Relaxed surfaces of KTaSe3 (P63/mmc)

Miller indices refer to the conventional cell with roughly a = 7.1 Å, c = 6.1 Å. A slab's termination, or an adsorbate's site, needn't be the most stable one. Unless it was free, the lattice is the bulk crystal's, which may come from another functional.

A (11-21) slab (8 K, 24 Se and 8 Ta atoms), relaxed in r2SCAN+rVV10 with the first 14 atoms held:
40
Lattice="9.3904 0 0 1.1232 9.3229 0 0 0 27.94" pbc="T T F"
Se 8.157 0.303 12.435
Se 0.706 3.42 12.425
Se 4.032 4.973 12.415
K 5.972 8.071 12.425
Ta 3.063 2.716 13.198
Se 2.093 0.459 13.98
Se 5.419 2.012 13.97
Se 7.359 5.128 13.96
K 1.277 6.683 13.97
Ta 5.002 4.436 14.742
K 8.728 2.188 15.515
Se 2.645 3.743 15.525
Se 4.585 6.86 15.515
Se 7.911 8.412 15.505
Se 9.96 7.262 7.774
Se 5.922 5.774 8.032
K 4.068 8.781 8.154
Ta 7.775 7.022 8.8
Se 6.167 0.015 9.221
Se 9.551 1.537 9.229
K 1.961 4.725 9.692
Ta 9.834 8.777 10.191
Se 3.464 1.746 10.778
Se 2.642 7.848 10.852
K 6.751 3.245 11.046
Se 8.529 6.385 10.986
Ta 1.221 1.069 11.722
Ta 6.869 6.085 16.246
Se 1.84 8.624 16.93
K 4.119 0.876 16.966
Se 5.966 3.906 17.119
Se 9.174 5.495 17.321
Ta 8.653 7.879 17.877
K 3.251 5.671 18.402
Se 6.351 7.412 18.562
Ta 0.46 0.52 18.99
Se 7.456 0.923 18.996
Se 1.735 2.466 18.957
Se 10.05 6.958 19.94
Se 2.145 8.542 20.983

A (11-21) slab (8 K, 24 Se and 8 Ta atoms), relaxed in r2SCAN+rVV10 with the first 15 atoms held:
40
Lattice="9.3904 0 0 1.1232 9.3229 0 0 0 27.1572" pbc="T T F"
K 7.604 1.192 11.642
Se 3.462 5.864 11.642
Se 6.788 7.416 11.632
Se 1.522 2.747 11.653
Ta 5.818 5.159 12.415
Se 4.849 2.903 13.198
Se 8.175 4.455 13.187
Se 10.115 7.572 13.177
K 4.032 9.127 13.187
Ta 7.758 6.879 13.96
Se 9.544 1.533 14.722
K 2.093 4.632 14.732
Se 5.401 6.187 14.742
Se 7.341 9.303 14.732
Ta 9.697 8.599 15.505
Se 9.236 2.363 7.927
Ta 10.21 9.309 8.026
Se 8.193 8.16 8.09
Se 2.768 4.155 8.565
K 5.131 6.939 8.841
Ta 2.016 2.004 9.443
Se 2.409 8.709 9.667
Se 4.256 1.093 9.819
Se 6.338 4.102 10.037
K 9.516 5.708 10.34
Ta 4.058 3.53 10.879
Se 3.461 1.729 16.126
K 6.867 3.257 16.178
Se 8.695 6.35 16.339
Se 2.678 7.867 16.293
Ta 1.004 0.9 17.008
K 5.945 8.206 17.48
Se 8.132 0.345 17.9
Se 0.83 3.452 18.048
Se 4.17 4.875 18.345
Ta 3.065 2.501 18.365
K 1.347 6.778 19.023
Se 2.318 0.353 19.325
Se 6.127 4.138 19.47
Se 5.066 2.052 19.899

A (10-10) slab (6 K, 18 Se and 6 Ta atoms), relaxed in r2SCAN+rVV10 with the first 10 atoms held:
30
Lattice="6.0353 0 0 0 7.194 0 0 0 32.2015" pbc="T T F"
Se 4.526 0 14.01
K 4.526 3.597 14.024
Se 1.509 1.81 15.055
Se 1.509 5.384 15.055
Ta 0 0 16.101
Ta 3.018 0 16.101
Se 4.526 1.81 17.146
Se 4.526 5.384 17.146
Se 1.509 0 18.191
K 1.509 3.597 18.177
Se 4.526 3.597 7.755
K 4.526 0 8.149
Se 1.509 1.784 8.783
Se 1.509 5.41 8.783
Ta 0.005 3.597 9.834
Ta 3.013 3.597 9.834
Se 4.526 1.811 10.933
Se 4.526 5.383 10.933
K 1.509 0 11.942
Se 1.509 3.597 11.926
K 4.526 0 20.259
Se 4.526 3.597 20.276
Se 1.509 1.811 21.269
Se 1.509 5.383 21.269
Ta 3.023 3.597 22.367
Ta 6.03 3.597 22.367
Se 4.526 1.784 23.418
Se 4.526 5.41 23.418
K 1.509 0 24.052
Se 1.509 3.597 24.446

A (21-30) slab (10 K, 30 Se and 10 Ta atoms), relaxed in r2SCAN+rVV10 with the first 22 atoms held:
50
Lattice="6.0353 0 0 0 19.0336 0 0 0 28.9299" pbc="T T F"
Ta 0 1.36 12.11
Ta 3.018 1.36 12.11
Se 4.526 8.842 12.49
Se 4.526 18.34 12.505
Se 1.509 6.789 12.885
K 1.509 16.315 12.895
Se 4.526 2.728 13.69
K 4.526 12.236 13.68
Se 1.509 0.675 14.086
Se 1.509 10.21 14.07
Ta 0 8.157 14.465
Ta 3.018 8.157 14.465
Se 4.526 15.639 14.844
Se 4.526 6.104 14.86
K 1.509 4.079 15.25
Se 1.509 13.586 15.239
K 4.526 0 16.035
Se 4.526 9.526 16.045
Se 1.509 7.473 16.44
Se 1.509 17.008 16.425
Ta 0 14.955 16.82
Ta 3.018 14.955 16.82
Se 4.526 14.574 7.787
Se 1.509 11.985 8.282
Se 1.509 15.56 8.956
K 4.526 17.531 9.329
Ta 0 13.579 9.588
Ta 3.018 13.579 9.588
Se 4.526 11.497 9.736
Se 4.526 2.029 10.129
Se 1.509 18.999 10.533
K 1.509 9.913 10.844
Se 4.526 14.707 11.376
K 4.526 5.261 11.649
Se 1.509 3.402 11.664
Se 1.509 13.195 11.67
Se 4.526 3.119 17.26
K 1.509 11.053 17.281
Se 4.526 12.913 17.266
Se 1.509 1.608 17.554
K 4.526 6.401 18.086
Se 4.526 16.349 18.397
Se 1.509 14.286 18.801
Se 1.509 4.817 19.194
Ta 0 2.736 19.342
Ta 3.017 2.736 19.342
K 1.509 17.817 19.601
Se 4.526 0.754 19.974
Se 4.526 4.329 20.648
Se 1.509 1.74 21.143

A (21-31) slab (10 K, 30 Se and 10 Ta atoms), relaxed in r2SCAN+rVV10 with the first 20 atoms held:
50
Lattice="9.3904 0 0 5.0022 13.1313 0 0 0 27.6474" pbc="T T F"
Se 8.157 2.66 11.821
K 10.667 9.222 11.812
Ta 3.063 5.184 11.994
K 4.849 1.146 12.177
Se 7.359 7.709 12.167
Se 5.419 4.682 12.911
Se 7.911 11.264 12.896
Ta 5.002 7.219 13.091
Se 2.093 3.175 13.286
Se 4.585 9.757 13.272
K 0.153 0.161 14.005
Se 2.645 6.73 14.015
Ta 6.942 9.254 14.188
K 8.728 5.217 14.371
Se 11.238 11.779 14.361
Se 6.788 2.203 15.09
Se 9.298 8.752 15.105
Ta 8.881 11.29 15.285
Se 3.462 0.696 15.465
Se 5.972 7.245 15.48
Se 13.524 12.684 7.424
Se 13.16 10.373 7.827
Se 9.403 3.082 8.485
Se 6.089 1.329 8.875
Ta 11.585 11.984 8.988
Se 9.51 10.882 9.143
Ta 8.457 1.312 9.844
K 6.763 4.962 9.861
Se 3.596 3.517 9.967
K 6.115 10.344 10.188
Se 1.409 0.525 10.523
Se 4.022 7.154 10.671
Ta 1.377 3.059 10.851
Se 10.138 5.538 10.927
Se 12.63 12.128 11.141
K 4.042 4.256 16.055
K 12.546 9.31 16.267
Se 6.537 10.762 16.275
Ta 5.744 0.091 16.373
Se 10.069 2.912 16.361
Ta 7.521 2.157 17.458
Se 13.138 12.905 17.497
Se 7.308 4.914 17.689
Se 9.853 11.309 17.743
K 8.233 8.16 18.03
Ta 9.562 4.295 18.253
K 2.021 0.484 18.359
Se 5.289 1.902 18.385
Se 11.045 6.117 18.544
Se 9.07 2.515 19.804

A (30-31) slab (12 K, 36 Se and 12 Ta atoms), relaxed in r2SCAN+rVV10 with the first 21 atoms held:
60
Lattice="7.194 0 0 3.597 19.1478 0 0 0 28.3504" pbc="T T F"
Ta 3.597 9.387 12.211
Se 3.597 4.426 12.715
K 7.194 4.431 12.702
Se 1.787 7.62 12.709
Se 5.407 7.62 12.709
Ta 3.597 12.24 13.193
K 3.597 0.902 13.684
Se 7.194 0.906 13.671
Se 5.407 16.86 13.678
Se 8.981 16.86 13.678
Ta 3.597 15.093 14.175
Se 3.597 10.133 14.679
K 7.194 10.138 14.666
Se 5.407 13.327 14.673
Se 8.981 13.327 14.673
Ta 3.597 17.947 15.157
Se 1.81 3.419 15.641
Se 5.384 3.419 15.641
K 3.597 6.608 15.648
Se 7.194 6.613 15.635
Ta 7.194 1.653 16.139
Se 6.008 18.68 7.28
Se 8.38 18.68 7.28
Se 3.597 2.961 7.704
K 7.194 3.108 8.096
Se 5.34 15.315 8.664
Se 9.048 15.315 8.664
Ta 7.194 16.778 8.706
K 3.597 12.491 9.146
Ta 3.597 1.051 9.255
Se 1.772 5.481 9.692
Se 5.422 5.481 9.692
Se 3.597 8.688 9.68
K 7.194 8.549 10.137
Ta 3.597 3.908 10.284
Se 1.766 1.885 10.625
Se 5.428 1.885 10.625
K 3.597 17.589 10.832
Se 7.194 17.951 10.801
Ta 3.597 6.662 11.199
Se 5.408 11.174 11.656
Se 8.98 11.174 11.656
Se 3.597 14.361 11.727
K 7.194 14.323 11.831
K 7.194 15.798 16.44
Se 3.597 15.834 16.655
Se 5.399 19.048 16.66
Se 8.989 19.048 16.66
Ta 7.194 4.404 17.097
Se 1.813 9.242 17.366
Se 5.382 9.242 17.366
K 3.597 12.292 17.472
Ta 7.194 7.192 18.092
K 3.597 2.577 18.342
Se 1.82 5.672 18.637
Se 5.374 5.672 18.637
Ta 7.194 10.196 18.607
Se 7.194 2.445 18.652
Se 7.194 12.564 18.703
Se 7.194 8.574 20.403

A (11-20) slab (6 K, 18 Se and 6 Ta atoms), relaxed in r2SCAN+rVV10 with the first 14 atoms held:
30
Lattice="6.0353 0 0 0 12.4604 0 0 0 26.375" pbc="T T F"
Se 4.526 1.045 11.401
Se 1.509 5.185 11.377
Se 4.526 7.275 11.377
Se 1.509 11.415 11.401
K 1.509 2.077 13.187
Se 4.526 4.14 13.187
Ta 0 6.23 13.187
Ta 3.018 6.23 13.187
Se 1.509 8.321 13.187
K 4.526 10.384 13.187
Se 4.526 1.045 14.974
Se 1.509 5.185 14.998
Se 4.526 7.275 14.998
Se 1.509 11.415 14.974
Se 4.526 1.108 7.804
Se 1.509 11.352 7.804
Ta 0 0 9.549
Ta 3.018 0 9.549
Se 1.509 2.085 9.53
Se 4.526 10.375 9.53
K 4.526 3.921 9.886
K 1.509 8.54 9.886
K 4.526 3.921 16.489
K 1.509 8.54 16.489
Ta 0 0 16.826
Ta 3.018 0 16.826
Se 1.509 2.085 16.845
Se 4.526 10.375 16.845
Se 4.526 1.108 18.571
Se 1.509 11.352 18.571

A (11-22) slab (10 K, 30 Se and 10 Ta atoms), relaxed in r2SCAN+rVV10 with the first 14 atoms held:
50
Lattice="9.3904 0 0 0 12.4604 0 0 0 27.1192" pbc="T T F"
K 2.093 2.077 12.404
K 6.788 4.153 12.404
Se 2.093 8.321 12.404
Se 6.788 10.37 12.404
Ta 7.758 0 13.56
Se 5.401 1.045 13.567
Se 0.706 5.185 13.567
Ta 3.063 6.23 13.56
Se 5.419 7.275 13.552
Se 0.724 11.415 13.552
Se 8.728 2.091 14.716
Se 4.032 4.14 14.716
K 8.728 8.307 14.716
K 4.032 10.384 14.716
Se 0.164 7.301 7.329
Se 2.25 0.265 7.634
K 2.779 3.787 8.093
Se 6.149 5.764 8.461
Se 2.01 6.971 8.849
Se 6.087 11.291 8.838
Ta 8.341 6.143 9.131
Ta 4.017 0.048 9.169
K 0.228 10.612 9.867
Se 4.904 2.131 9.995
Se 9.38 4.152 10.048
K 4.892 8.424 10.317
Se 8.356 7.593 11.055
Se 8.259 1.027 11.186
Se 3.547 5.212 11.193
Ta 1.276 6.224 11.335
Se 3.362 11.514 11.26
Ta 6.017 0.023 11.375
Ta 0.109 12.437 15.744
Ta 4.85 6.237 15.784
Se 2.764 0.946 15.859
Se 2.579 7.249 15.927
Se 7.257 11.433 15.933
Se 7.16 4.867 16.064
K 1.233 4.037 16.802
Se 6.135 8.308 17.071
Se 1.221 10.33 17.124
K 5.897 1.848 17.253
Ta 7.175 6.317 17.988
Ta 2.108 12.413 17.95
Se 0.038 1.17 18.281
Se 4.115 5.49 18.27
Se 9.367 6.697 18.658
K 3.347 8.674 19.027
Se 3.875 12.196 19.486
Se 5.961 5.159 19.79
